Relaxed structures from a DFT study of these cases:
- the reaction Si(nPr)Cl3 → SiC3H7Cl2* + Cl* (Si(nPr)Cl3 = trichloro(propyl)silane) on amorphous HfO2 with 6.7 OH per nm²
- the reaction Si(nPr)Cl3 → Si(nPr)Cl2* + Cl* (Si(nPr)Cl3 = trichloro(propyl)silane) on amorphous HfO2 with 6.7 OH per nm²
- the reaction O-H* + Si(nPr)Cl3 → O-Si(nPr)Cl2* + HCl (Si(nPr)Cl3 = trichloro(propyl)silane) on amorphous HfO2 with 6.7 OH per nm²
- trichloro(propyl)silane adsorbed on amorphous HfO2 with 6.7 OH per nm²

They can include metastable forms and reference structures, such as a clean host or a free molecule. Learned potentials proposed many of the starting structures, and made any amorphous part.

A slab (C3Cl2H20Hf28O63Si), relaxed in r2SCAN+rVV10 with the first 49 atoms held:
117
Lattice="11.0452 0 0 -0.3012 10.8186 0 0 0 35" pbc="T T F"
H 3.936 6.808 6
O 4.146 7.474 6.655
H 0.503 1.544 7.021
H 2.618 3.776 7.006
O 1.034 0.885 7.479
O 1.971 3.436 7.627
H 6.892 8.544 7.691
O 1.544 9.102 7.87
O 9.528 8.735 8.066
Hf 3.057 7.979 8.209
H 4.377 10.627 8.22
O 2.018 6.307 8.3
O 4.565 9.685 8.312
O 6.901 8.256 8.61
Hf -0.088 9.996 8.558
O 10.165 4.413 8.75
Hf 2.333 1.742 8.914
O 4.261 1.958 8.916
Hf 1.026 4.792 8.981
H 6.879 6.044 8.958
O 9.872 0.572 9.287
O 6.962 5.309 9.578
O 7.57 2.533 9.751
Hf 8.725 8.243 9.782
O 1.72 0.124 9.932
Hf 5.617 9.168 10.042
O 1.548 3.061 10.13
Hf 8.717 4.309 10.109
O 3.958 7.954 10.117
Hf 5.618 2.347 10.356
O 9.403 6.454 10.39
O 10.53 9.066 10.431
O 5.564 0.263 10.567
Hf 8.797 1.012 10.78
O 7.66 9.826 10.836
O 0.983 5.385 10.872
O 5.046 4.194 10.951
O 6.887 7.56 10.973
O 9.74 2.813 11.216
Hf 6.206 5.764 11.69
O 1.466 8.172 11.661
Hf 0.732 10.249 11.7
Hf -0.152 6.857 11.828
Hf 0.517 3.438 11.92
O 7.726 4.499 11.956
O 4.279 2.08 12.061
O 6.846 1.814 12.203
Hf 3.387 7.977 12.179
O 5.192 9.052 12.168
O 9.961 0.177 12.263
O 0.992 1.488 12.35
O 4.179 6.121 12.346
Hf 5.159 0.3 12.637
O 10.283 5.04 12.587
O 2.786 10.191 12.552
Hf 4.039 3.97 12.812
O 9.407 8.108 12.804
Hf 7.381 8.684 12.752
O 2.075 3.978 13.149
O 6.769 6.873 13.47
O 6.711 10.459 13.479
Hf 7.475 3.144 13.589
O 5.8 4.308 13.614
O 0.442 9.916 13.729
O 0.405 6.864 13.901
Hf 10.779 1.069 13.99
O -0.065 3.158 14.202
O 3.01 8.119 14.241
O 8.854 1.744 14.292
O 4.47 0.054 14.538
Hf 10.251 5.15 14.57
Hf 10.154 8.614 14.748
O 8.293 4.721 14.824
Hf 2.246 10.087 14.761
H 5.718 4.993 14.939
O 7.905 8.743 14.879
O 6.52 1.875 14.991
O 3.87 2.821 14.96
Hf 7.882 0.153 15.143
O 1.543 1.231 15.084
Hf 1.869 3.335 15.12
O 3.211 5.241 15.093
Hf 7.489 6.644 15.38
Hf 1.92 6.811 15.36
O 9.598 10.522 15.392
O 9.518 6.837 15.593
O 0.756 5.036 15.822
O 0.984 8.637 15.849
O 5.828 5.44 15.853
Hf 4.864 1.42 15.979
O 6.513 0.077 16.738
O 3.085 10.783 16.699
Hf 4.177 4.824 16.904
O 2.447 3.535 17.184
O 2.934 6.594 17.193
O 7.176 7.335 17.249
H 5.985 10.124 17.274
H 2.749 0.129 17.401
O 5.071 2.915 17.44
H 1.736 3.998 17.644
H 10.159 8.21 17.776
H -0.172 10.595 17.853
H 2.986 7.132 17.985
H 8.384 10.033 18.143
H 5.551 2.998 18.269
H 1.034 9.552 18.611
O 4.792 5.307 18.693
Si 7.345 7.922 18.705
C 10.06 8.779 18.706
C 0.013 9.931 18.702
C 8.615 9.259 18.886
H 4.908 6.067 19.263
Cl 5.491 8.744 19.251
H 10.305 8.077 19.509
H -0.06 10.515 19.622
H 8.491 9.736 19.864
Cl 7.734 6.447 20.085

A slab (C3Cl3H21Hf28O63Si), relaxed in r2SCAN+rVV10 with the first 49 atoms held:
119
Lattice="11.0452 0 0 -0.3012 10.8186 0 0 0 35" pbc="T T F"
H 3.936 6.808 6
O 4.147 7.473 6.655
H 0.503 1.544 7.021
H 2.618 3.776 7.005
O 1.034 0.885 7.479
O 1.971 3.436 7.627
H 6.892 8.544 7.691
O 1.544 9.102 7.869
O 9.528 8.735 8.066
Hf 3.057 7.979 8.209
H 4.377 10.627 8.22
O 2.018 6.307 8.3
O 4.565 9.685 8.311
O 6.901 8.257 8.61
Hf -0.088 9.996 8.559
O 10.165 4.413 8.75
Hf 2.333 1.742 8.914
O 4.261 1.958 8.916
Hf 1.026 4.792 8.981
H 6.879 6.044 8.958
O 9.872 0.572 9.287
O 6.962 5.309 9.578
O 7.571 2.533 9.751
Hf 8.725 8.243 9.782
O 1.72 0.124 9.932
Hf 5.617 9.168 10.042
O 1.548 3.061 10.13
Hf 8.717 4.309 10.109
O 3.958 7.954 10.117
Hf 5.618 2.347 10.356
O 9.403 6.454 10.389
O 10.53 9.066 10.431
O 5.564 0.263 10.567
Hf 8.797 1.012 10.78
O 7.66 9.826 10.836
O 0.983 5.385 10.872
O 5.046 4.194 10.951
O 6.887 7.56 10.973
O 9.74 2.813 11.216
Hf 6.206 5.764 11.69
O 1.466 8.172 11.661
Hf 0.733 10.249 11.7
Hf -0.152 6.857 11.828
Hf 0.517 3.438 11.92
O 7.726 4.499 11.956
O 4.279 2.079 12.061
O 6.846 1.814 12.203
Hf 3.387 7.977 12.179
O 5.192 9.052 12.168
O 9.96 0.186 12.265
O 0.995 1.491 12.352
O 4.191 6.134 12.355
Hf 5.172 0.308 12.649
O 10.285 5.045 12.591
O 2.786 10.197 12.567
Hf 4.038 3.953 12.821
O 9.408 8.125 12.812
Hf 7.387 8.68 12.76
O 2.068 4.011 13.135
O 6.827 6.848 13.48
O 6.725 10.456 13.481
Hf 7.465 3.155 13.578
O 5.799 4.342 13.62
O 0.443 9.924 13.729
O 0.403 6.862 13.905
Hf 10.774 1.076 13.991
O -0.059 3.164 14.188
O 3.001 8.118 14.245
O 8.849 1.772 14.316
O 4.492 0.038 14.556
Hf 10.26 5.153 14.577
O 3.849 2.782 14.798
O 8.292 4.74 14.776
Hf 10.159 8.631 14.754
Hf 2.252 10.096 14.759
O 6.471 1.872 14.918
H 5.672 5.089 14.894
O 7.877 8.727 14.918
O 1.53 1.236 15.086
Hf 1.871 3.343 15.093
O 3.194 5.222 15.109
Hf 7.871 0.181 15.151
Hf 7.514 6.624 15.385
Hf 1.911 6.818 15.366
O 9.58 10.528 15.379
O 9.53 6.859 15.591
O 0.766 5.013 15.834
O 5.773 5.563 15.807
O 0.971 8.649 15.853
Hf 4.824 1.481 15.952
O 3.379 0.017 16.693
O 6.549 0.192 16.76
Hf 4.191 4.904 16.914
O 2.665 3.378 17.116
O 2.939 6.656 17.16
H 6.412 8.493 17.229
O 5.3 3.089 17.295
O 6.875 7.643 17.282
H 2.74 0.17 17.396
H 6.229 3.253 17.503
H 6.333 10.594 17.638
H 2.064 3.48 17.862
Cl 8.124 5.365 17.863
H 2.977 7.084 18.02
H 9.656 8.695 18.007
H 10.748 6.482 18.119
O 4.548 5.552 18.736
H 1.187 8.418 18.683
Si 7.707 7.459 18.776
C 9.473 8.052 18.88
C 10.604 7.038 19.049
H 5.223 5.275 19.361
Cl 6.802 9.447 19.375
C 0.855 7.727 19.463
H 1.646 6.997 19.653
H 9.466 8.734 19.737
H 10.323 6.3 19.806
H 0.718 8.301 20.382
Cl 7.036 6.565 20.524

A slab (H14Hf28O63), relaxed in r2SCAN+rVV10 with the first 49 atoms held:
105
Lattice="11.0452 0 0 -0.3012 10.8186 0 0 0 35" pbc="T T F"
H 3.936 6.808 6
O 4.146 7.474 6.655
H 0.503 1.544 7.021
H 2.618 3.776 7.006
O 1.034 0.885 7.479
O 1.971 3.436 7.627
H 6.892 8.544 7.691
O 1.544 9.102 7.87
O 9.528 8.735 8.066
Hf 3.057 7.979 8.209
H 4.377 10.627 8.22
O 2.018 6.307 8.3
O 4.565 9.685 8.312
O 6.901 8.256 8.61
Hf -0.088 9.996 8.558
O 10.165 4.413 8.75
Hf 2.333 1.742 8.914
O 4.261 1.958 8.916
Hf 1.026 4.792 8.981
H 6.879 6.044 8.958
O 9.872 0.572 9.287
O 6.962 5.309 9.578
O 7.57 2.533 9.751
Hf 8.725 8.243 9.782
O 1.72 0.124 9.932
Hf 5.617 9.168 10.042
O 1.548 3.061 10.13
Hf 8.717 4.309 10.109
O 3.958 7.954 10.117
Hf 5.618 2.347 10.356
O 9.403 6.454 10.39
O 10.53 9.066 10.431
O 5.564 0.263 10.567
Hf 8.797 1.012 10.78
O 7.66 9.826 10.836
O 0.983 5.385 10.872
O 5.046 4.194 10.951
O 6.887 7.56 10.973
O 9.74 2.813 11.216
Hf 6.206 5.764 11.69
O 1.466 8.172 11.661
Hf 0.732 10.249 11.7
Hf -0.152 6.857 11.828
Hf 0.517 3.438 11.92
O 7.726 4.499 11.956
O 4.279 2.08 12.061
O 6.846 1.814 12.203
Hf 3.387 7.977 12.179
O 5.192 9.052 12.168
O 9.968 0.15 12.255
O 0.975 1.472 12.338
O 4.162 6.112 12.319
Hf 5.184 0.309 12.629
O 10.309 5.045 12.615
O 2.8 10.167 12.571
Hf 4.016 4.009 12.755
O 9.419 8.096 12.79
Hf 7.377 8.65 12.769
O 2.085 3.784 13.144
O 6.758 6.864 13.473
O 6.681 10.435 13.511
Hf 7.505 3.144 13.619
O 5.765 4.238 13.619
O 0.464 9.907 13.734
O 0.447 6.887 13.904
Hf 10.774 1.05 13.978
O 8.85 1.698 14.22
O 10.956 3.147 14.253
O 3.086 8.108 14.27
O 4.422 0.218 14.523
Hf 10.197 5.178 14.601
Hf 10.154 8.597 14.734
Hf 2.259 10.108 14.748
O 8.312 4.626 14.823
H 5.878 4.881 14.842
O 3.195 5.137 14.848
O 7.985 8.795 14.865
Hf 7.919 0.123 15.147
O 1.568 1.219 15.075
O 6.584 1.886 15.134
Hf 1.806 3.292 15.131
O 3.877 2.837 15.304
H 5.066 8.157 15.346
Hf 1.942 6.828 15.367
O 9.649 10.534 15.405
Hf 7.334 6.825 15.604
O 9.47 6.866 15.561
O 0.776 5.084 15.822
O 5.908 5.281 15.819
O 1.04 8.6 15.865
Hf 4.974 1.289 16.117
O 5.656 8.03 16.104
Hf 4.186 4.578 16.498
H 5.933 9.651 16.647
O 6.179 10.628 16.647
O 3.136 10.66 16.699
H 4.1 7.132 17.024
O 3.368 6.469 17.05
O 2.381 3.641 17.217
H 2.6 10.569 17.491
O 5.151 2.923 17.56
H 1.713 4.199 17.629
O 7.571 6.719 17.569
H 6.018 3.087 17.947
H 8.429 6.689 17.992
